Relaxed structures from a DFT study of interstitial H near the interface of HfO2/SiO2 on Si0.5Ge0.5(001) strained to Si

They can include metastable forms and reference structures, such as a clean host or a free molecule. Learned potentials proposed many of the starting structures, and made any amorphous part.

A periodic cell (Ge80H9Hf66O260Si164, charge +1), relaxed in HSE06:
579
Lattice="10.8885 10.8885 0 -10.8885 10.8885 0 1.0953 -0.3708 38.3968" pbc="T T T"
O -8.034 13.608 0.026
O 2.854 13.609 0.025
O -2.564 8.099 0.077
Si -1.424 9.251 0.147
O -2.564 18.987 0.077
Si -1.423 20.139 0.147
Si 1.971 7.039 0.24
Si -6.853 9.423 0.232
Si 4.036 9.424 0.232
Si -6.856 14.726 0.169
Si 4.033 14.726 0.168
Si 1.971 17.927 0.24
Si 1.601 1.714 0.273
Si 1.602 12.603 0.273
Si -1.776 3.595 0.448
Si -3.67 6.948 0.35
Si -3.41 12.675 0.44
Si 7.479 12.674 0.437
Si -1.776 14.483 0.45
Si -3.67 17.837 0.351
Si 0.208 8.09 1.443
Si 0.208 18.978 1.442
Ge -5.284 8.209 1.529
Ge 5.604 8.209 1.53
Si -8.053 10.962 1.502
Si 2.836 10.962 1.503
Si 5.645 13.619 1.55
Si 3.018 5.465 1.576
Si -2.417 10.908 1.574
Si 8.471 10.908 1.573
Si -5.243 13.62 1.553
Si 3.018 16.353 1.575
Ge 0.071 2.777 1.673
Si -2.578 5.389 1.687
Ge 0.072 13.666 1.674
Si -2.578 16.278 1.689
Si -1.122 6.77 2.931
Ge -9.348 9.497 2.884
Ge 1.541 9.498 2.884
Ge -3.877 9.579 2.947
Ge 7.012 9.581 2.947
Si -6.635 12.25 2.911
Si 4.255 12.251 2.91
Si -1.122 17.659 2.932
Ge 1.546 4.177 2.978
Ge -6.577 6.824 3.019
Ge 4.311 6.825 3.019
Ge 1.547 15.065 2.978
Ge -1.141 1.3 3.103
Ge -3.964 4.072 3.064
Ge -1.14 12.189 3.104
Ge -3.963 14.962 3.068
Si -2.502 8.144 4.294
Si -5.308 10.894 4.343
Si 5.582 10.897 4.343
Si -7.975 13.611 4.304
Si 2.916 13.612 4.305
Si -2.501 19.035 4.294
Si -2.533 2.718 4.414
Si 0.164 5.471 4.407
Si -7.969 8.206 4.356
Si 2.92 8.207 4.357
Ge -10.633 10.82 4.444
Ge 0.258 10.82 4.446
Si -2.532 13.606 4.417
Si 0.165 16.36 4.406
Ge -5.262 5.468 4.487
Ge 5.626 5.472 4.49
Ge 1.609 1.386 5.801
Si -1.172 4.08 5.784
Ge 4.186 4.078 5.792
Ge -3.824 6.845 5.818
Ge 1.569 6.825 5.753
Ge 7.063 6.854 5.821
Si -6.618 9.534 5.768
Ge -1.211 9.486 5.782
Si 4.271 9.538 5.769
Ge 9.675 9.488 5.784
Ge -3.909 12.222 5.755
Ge 6.979 12.227 5.756
Ge 1.614 12.274 5.802
Si -1.169 14.969 5.784
Ge 4.188 14.966 5.795
Ge 1.57 17.712 5.755
Si 0.163 2.715 7.177
Si -2.495 5.425 7.199
Si 2.897 5.484 7.193
Ge 0.186 8.146 7.207
Si -5.277 8.173 7.175
Si 5.615 8.186 7.182
Si -7.939 10.885 7.19
Si -2.533 10.891 7.168
Si 2.955 10.888 7.195
Si 8.357 10.898 7.169
Ge -5.275 13.607 7.171
Si 0.169 13.605 7.177
Ge 5.619 13.613 7.177
Si -2.493 16.319 7.194
Si 2.9 16.374 7.195
Ge 0.187 19.037 7.207
Ge -3.89 4.091 8.605
Ge 1.547 4.094 8.56
Si -6.613 6.802 8.575
Ge -1.189 6.79 8.641
Si 4.272 6.807 8.568
Ge -9.321 9.541 8.604
Ge -3.861 9.505 8.562
Ge 1.568 9.541 8.6
Ge 7.02 9.531 8.573
Si -1.186 12.236 8.553
Si 9.696 12.24 8.562
Ge -6.623 12.256 8.621
Ge 4.269 12.263 8.627
Ge -3.891 14.978 8.59
Ge 1.555 14.98 8.564
Ge -1.192 17.683 8.641
Si 2.932 2.79 9.979
Si 5.594 5.441 9.97
Si -7.938 8.158 9.974
Si -2.532 8.178 10.029
Si 2.952 8.159 9.974
Si 8.362 8.199 10.022
Ge -5.219 10.869 10.001
Si 0.116 10.861 9.957
Ge 5.686 10.91 10.029
Si 11.003 10.864 9.958
Si -2.542 13.567 9.958
Si 8.349 13.57 9.977
Si 2.948 13.689 9.992
Ge 0.203 16.32 10.047
Si 5.596 16.332 9.987
Ge 0.193 5.419 10.052
Ge 1.546 1.357 11.235
Ge 1.552 12.245 11.224
Ge -1.262 4.06 11.41
Si 4.29 4.109 11.413
Ge -3.917 6.793 11.383
Ge 1.594 6.838 11.42
Ge 6.955 6.815 11.354
Ge -6.586 9.5 11.409
Si -1.198 9.525 11.429
Ge 4.3 9.519 11.396
Si 9.688 9.537 11.44
Ge -1.25 14.934 11.392
Si 4.301 14.998 11.441
Ge 1.599 17.728 11.429
Ge -3.833 12.211 11.451
Ge 7.042 12.264 11.508
Si -7.964 10.963 12.642
Si 2.93 10.974 12.645
Ge 0.158 2.624 12.702
Ge 0.174 13.514 12.699
Si -2.591 5.458 12.816
Si 2.963 5.474 12.814
Si 0.164 8.171 12.796
Si -5.308 13.545 12.781
Si -2.549 16.414 12.765
Si 2.987 16.391 12.825
Si 0.177 19.077 12.795
Ge -5.217 8.155 12.907
Ge 5.685 8.185 12.891
Si -2.548 10.799 12.913
Si 8.353 10.826 12.926
Si 5.626 13.634 12.874
Ge 1.544 4.057 14.022
Ge -9.271 9.603 14.042
Ge 1.618 9.594 14.019
Ge 1.566 14.947 14.009
Ge -3.727 14.783 14.052
Si -1.2 6.81 14.155
Ge -1.099 12.115 14.231
Si -6.647 12.183 14.159
Si 4.249 12.205 14.15
Si -1.168 17.708 14.169
Ge 4.158 6.934 14.324
Ge 9.755 12.169 14.267
Ge 6.962 15.007 14.311
Ge 4.209 17.765 14.386
Ge -3.856 9.494 14.475
Ge 7.035 9.505 14.479
H -4.815 15.432 15.228
Si -0.001 5.215 15.345
Si 0.022 16.087 15.341
Si 2.65 2.512 15.383
Si 2.643 13.387 15.381
Si 0.561 0.195 15.524
Si -2.194 2.974 15.496
Si -7.625 8.787 15.534
Si 3.259 8.826 15.533
Si -5.824 10.428 15.51
Si 5.068 10.451 15.509
Si 0.575 11.051 15.521
Si -2.108 13.784 15.507
Si -5.04 5.765 15.664
Si 5.677 5.978 15.811
Si -2.621 7.812 15.773
Si 8.271 7.81 15.764
O 1.586 1.399 15.922
O -1.08 4.104 15.936
O 1.572 12.274 15.913
O -1.068 14.973 15.929
O 7.107 6.673 16.018
O -3.823 6.762 16.087
H 0.754 5.861 16.438
H 0.755 16.736 16.446
O 3.112 3.308 16.725
O 3.077 14.184 16.724
O -2.747 13.1 16.829
O 8.153 13.107 16.832
O 0.337 10.259 16.928
H -5.576 10.918 16.896
H 5.319 10.918 16.901
O 0.336 21.169 16.931
O 2.516 8.694 17.009
O 2.504 19.577 17.009
O 5.134 16.29 17.072
O 5.034 5.656 17.24
O -1.918 8.054 17.24
O -1.968 18.933 17.254
Si 1.311 9.366 17.891
Si 1.306 20.263 17.885
O -4.411 14.557 18.1
Si 2.607 3.356 18.27
O -0.818 5.899 18.32
Si 7.872 13.61 18.345
Si -3.059 13.674 18.318
Si 2.598 14.256 18.272
O 6.487 14.441 18.262
O -0.822 16.805 18.316
O 1.093 3.969 18.372
O 1.075 14.86 18.376
Si 5.3 4.696 18.52
Si -1.063 7.486 18.511
O 0.375 8.226 18.541
Si 5.32 15.533 18.478
Si -1.081 18.387 18.52
O 0.349 19.136 18.53
O -1.638 3.466 18.803
O -1.671 14.393 18.778
O -8.209 12.76 18.869
O 2.675 12.775 18.883
O 3.835 4.174 18.978
Si -0.357 4.478 18.97
O 3.827 15.086 18.954
Si -0.371 15.382 18.966
O -8.904 10.244 19.061
O 1.983 10.253 19.056
O 7.479 12.383 19.289
O -3.519 12.511 19.315
O -4.951 5.583 19.638
O 5.958 5.55 19.706
O -1.852 7.748 19.927
Si -8.801 11.649 19.869
Si 2.086 11.655 19.871
O -1.855 18.642 19.945
O 0.588 1.279 20.229
O 0.589 12.172 20.238
O -4.219 10.135 20.292
O 6.687 10.075 20.309
O -0.136 4.711 20.537
O -0.159 15.606 20.534
Si 7.554 11.435 20.584
Si -3.371 11.505 20.57
O -1.768 11.235 20.701
O 9.15 11.156 20.767
Si -4.484 5.208 21.147
O -7.926 11.507 21.207
O 2.962 11.499 21.206
Si -4.479 16.071 21.216
Si -0.482 1.042 21.391
O -3.04 4.553 21.404
Si -0.503 11.95 21.381
Si -1.661 7.999 21.526
O -3.039 15.414 21.452
Si -1.666 18.889 21.547
Hf -4.862 8.835 21.618
Hf 6.021 8.812 21.652
O -4.483 6.685 21.833
O -5.586 15.042 21.824
O 5.308 15.065 21.782
O 6.407 6.67 21.875
O -0.487 8.953 21.884
O -0.49 19.837 21.916
O 3.284 5.776 22.009
O -3.8 12.133 21.981
O 7.097 12.099 21.971
O 3.284 16.669 21.999
O -0.838 2.426 22.23
Hf -1.149 4.478 22.156
O 4.173 8.245 22.196
O -6.7 8.252 22.201
O -0.835 13.33 22.234
Hf -1.14 15.375 22.173
O -3.001 8.586 22.339
O -1.546 6.592 22.38
O 7.887 8.58 22.372
O -1.553 17.478 22.392
O 2.863 3.171 22.528
O 1.581 7.715 22.479
O 2.882 14.058 22.516
Si 3.916 15.28 22.537
O 1.594 18.613 22.473
Si 3.902 4.387 22.558
O 0.163 0.286 22.67
Si 3.042 7.208 22.703
O 0.104 11.17 22.666
Si 3.054 18.101 22.697
O -5.442 10.281 22.91
O 5.426 10.282 22.915
Hf -7.729 11.945 23.131
Hf 3.17 11.943 23.124
Hf 0.712 9.249 23.443
O 0.412 4.824 23.478
O 0.422 15.721 23.483
Hf 0.726 20.134 23.453
Hf -3.283 6.66 23.649
O -8.27 9.975 23.611
O 2.602 9.978 23.606
Hf -3.273 17.556 23.682
Hf -4.287 11.762 23.87
Hf 6.606 11.754 23.867
O -5.975 12.851 23.917
O 4.924 12.851 23.915
O 1.594 12.717 24.032
O 1.598 1.83 24.059
O 3.855 4.628 24.204
O -4.389 5.036 24.152
O 3.864 15.517 24.187
O -4.388 15.928 24.163
Hf -0.434 1.553 24.29
O -2.009 4.886 24.265
Hf -0.437 12.443 24.29
O -2.462 12.895 24.339
O 8.427 12.893 24.332
O -2.003 15.78 24.286
O 3.377 7.239 24.374
O -4.975 7.634 24.376
O 5.907 7.641 24.383
O 3.385 18.124 24.369
Hf 1.857 3.845 24.518
Hf -6.415 9.213 24.457
Hf 4.46 9.219 24.467
Hf 1.869 14.73 24.507
O 0.596 7.847 24.98
O 0.609 18.728 24.985
Hf -0.441 6.052 25.058
O -2.133 7.46 25.107
O -0.222 10.622 25.066
O 10.66 10.62 25.066
Hf -0.43 16.936 25.078
O -2.118 18.356 25.129
O -4.647 10.177 25.23
O 6.242 10.175 25.229
Hf 5.07 5.945 25.328
Hf 7.525 14.518 25.344
Hf 5.073 16.83 25.32
O -7.156 11.243 25.392
O 3.734 11.236 25.386
Hf -3.366 14.52 25.352
O 0.134 3.082 25.593
O 0.144 13.973 25.587
O 1.397 5.504 25.787
O 1.41 16.386 25.793
O -4.29 12.588 25.867
O 6.605 12.583 25.866
Hf -6.326 13.1 26.05
Hf 4.57 13.096 26.046
O 2.734 3.019 26.227
O 2.74 13.901 26.215
Hf 2.176 7.335 26.34
O -5.279 14.92 26.264
O 5.612 14.915 26.254
Hf 2.189 18.221 26.341
O -7.151 8.793 26.353
O 3.732 8.793 26.361
O -4.16 6.281 26.657
O 6.73 6.283 26.66
O 3.777 6.05 26.839
O 3.787 16.935 26.838
O -1.079 6.012 26.933
O -2.257 9.781 26.851
O 8.633 9.782 26.86
O -1.07 16.897 26.949
Hf -2.562 7.595 27.111
Hf 8.33 7.598 27.128
Hf -0.338 10.44 27.119
Hf 10.553 10.439 27.121
Hf -4.042 10.654 27.094
Hf 6.848 10.655 27.093
O 1.481 0.784 27.184
O -2.876 3.767 27.238
O 1.303 9.133 27.201
Hf -7.845 10.485 27.24
Hf 3.041 10.486 27.244
O 1.48 11.675 27.184
O -2.875 14.657 27.244
O 1.307 20.019 27.201
O -0.934 1.467 27.372
O -0.934 12.359 27.367
Hf 0.961 2.721 27.496
Hf 0.962 13.612 27.49
O -6.169 11.793 27.677
O 4.72 11.79 27.673
O -4.355 8.828 27.891
O 6.535 8.828 27.893
Hf -4.35 4.929 28.226
Hf -4.351 15.818 28.231
O -0.89 7.946 28.35
O 1.963 6.913 28.395
O 1.974 17.803 28.396
O -0.888 18.835 28.361
O -0.477 3.926 28.531
O -3.599 12.038 28.515
O 7.288 12.039 28.516
O -0.475 14.811 28.535
O 2.268 3.798 28.649
O 2.272 14.682 28.643
Hf -1.988 13.396 28.711
Hf 8.899 13.398 28.709
Hf 3.4 5.483 28.82
O -5.952 14.571 28.792
O 4.938 14.57 28.785
Hf 3.405 16.368 28.818
O -2.838 6.186 28.874
O -2.838 17.074 28.881
Hf -0.907 5.869 29.076
Hf -0.906 16.754 29.086
O -5.642 6.401 29.175
O 5.243 6.403 29.174
O -8.091 9.729 29.2
O 2.793 9.73 29.201
O -0.242 10.34 29.198
O 10.653 10.339 29.199
Hf 0.855 8.522 29.306
Hf 0.861 19.408 29.308
Hf -5.263 12.78 29.535
Hf 5.625 12.781 29.534
O 0.952 1.878 29.683
Hf -5.088 8.337 29.721
Hf 5.798 8.339 29.722
O 0.95 12.765 29.684
O -3.563 14.364 29.74
O 7.325 14.365 29.739
O -5.453 10.488 29.973
O 5.433 10.488 29.973
O -7.127 12.403 30.227
O 3.76 12.404 30.224
O 0.201 6.946 30.441
O 0.21 17.831 30.443
Hf 2.388 2.979 30.529
Hf 2.386 13.866 30.527
O -1.592 12.769 30.598
O 9.297 12.769 30.595
O 2.927 5.115 30.704
O -3.479 8.217 30.706
O 7.408 8.218 30.705
O 2.927 16 30.701
Hf -7.247 10.373 30.848
Hf 3.639 10.373 30.848
Hf 0.033 11.382 30.911
Hf 10.923 11.383 30.91
O -1.318 4.655 31.083
O -1.318 15.544 31.085
O -6.446 8.486 31.221
O 4.44 8.487 31.221
O 0.927 9.365 31.213
O 0.93 20.253 31.214
O -5.005 13.391 31.575
O 5.883 13.391 31.573
Hf -2.93 14.134 31.73
Hf 7.959 14.135 31.728
O 1.976 0.852 31.926
O 1.976 11.741 31.926
O 1.096 3.694 31.985
O 1.095 14.582 31.985
Si -0.274 4.498 32.293
Si -3.144 8.412 32.271
Si 7.746 8.412 32.27
Si -0.273 15.386 32.296
O 3.54 3.394 32.388
O -3.782 4.926 32.42
O 3.539 14.281 32.387
O -3.782 15.815 32.42
O -1.686 7.85 32.532
Hf 0.301 7.869 32.471
O -1.685 18.739 32.528
Hf 0.304 18.757 32.471
O 2.429 7.22 32.589
O -3.393 9.956 32.648
O 7.497 9.956 32.646
O -0.98 10.991 32.603
O 9.91 10.991 32.602
O 2.43 18.107 32.587
Hf 2.546 5.194 32.782
Si -6.031 13.493 32.842
Si 4.858 13.493 32.84
Hf 2.548 16.081 32.781
O 0.384 5.814 32.941
O 0.384 16.702 32.943
O -7.64 9.845 33.02
O 3.247 9.846 33.021
O -3.045 12.598 32.962
O 7.844 12.599 32.96
O -4.35 7.595 33.087
O 6.541 7.595 33.087
Si 8.442 11.14 33.249
O -6.608 12.014 33.208
O 4.28 12.014 33.207
O 4.765 5.959 33.273
Hf -6.797 7.958 33.285
Hf 4.09 7.959 33.287
Si -2.447 11.139 33.251
Si -8.114 11.365 33.313
Si 2.774 11.366 33.314
O 4.765 16.846 33.272
O -1.075 3.578 33.399
Si -4.477 5.945 33.424
Si 6.412 5.946 33.425
O -1.075 14.466 33.401
O -5.436 14.203 34.183
O 5.453 14.203 34.182
O 0.326 8.711 34.268
O 0.326 19.6 34.268
O 1.949 0.778 34.629
O 1.948 11.668 34.629
O 2.473 5.21 34.742
O 2.474 16.097 34.741
O -3.67 5.847 34.839
O -3.67 16.736 34.839
O -2.594 10.954 34.874
O 8.295 10.955 34.871
Si -0.869 3.424 35.057
O 3.454 7.622 35.145
Si -0.869 14.312 35.059
O 3.455 18.509 35.144
O 0.652 2.87 35.417
O 0.652 13.759 35.419
O -1.219 4.902 35.591
O -1.594 7.453 35.589
O -2.063 13.387 35.59
O 8.826 13.387 35.589
O -1.22 15.79 35.593
O -1.593 18.341 35.588
O 3.512 2.523 35.667
Si -0.101 8.13 35.7
O 3.513 13.411 35.666
Si -5.752 13.673 35.706
Si 5.136 13.673 35.705
Si -0.1 19.018 35.7
Si 1.985 1.938 35.768
Si -2.366 6.047 35.795
Si 2.48 6.458 35.761
O -4.662 12.453 35.832
O 6.226 12.453 35.831
Si 1.985 12.827 35.768
Si -2.366 16.935 35.795
Si 2.481 17.346 35.76
Si -3.052 12.127 35.88
Si 7.837 12.128 35.877
O 0.976 6.983 36.061
O 0.977 17.871 36.059
O -0.049 9.2 36.955
O -5.423 14.659 36.967
O 5.465 14.659 36.965
O -0.048 20.087 36.955
O 1.905 1.223 37.219
O 2.899 5.884 37.225
O 1.905 12.111 37.219
O 2.9 16.772 37.224
O -2.974 5.951 37.297
O -2.975 16.84 37.297
H -5.162 9.604 37.384
H 5.728 9.604 37.385
O -2.739 11.668 37.386
O 8.151 11.667 37.383
H -0.214 3.65 37.513
H -0.214 14.539 37.515
O -6.88 7.936 38.227
O 4.009 7.936 38.228
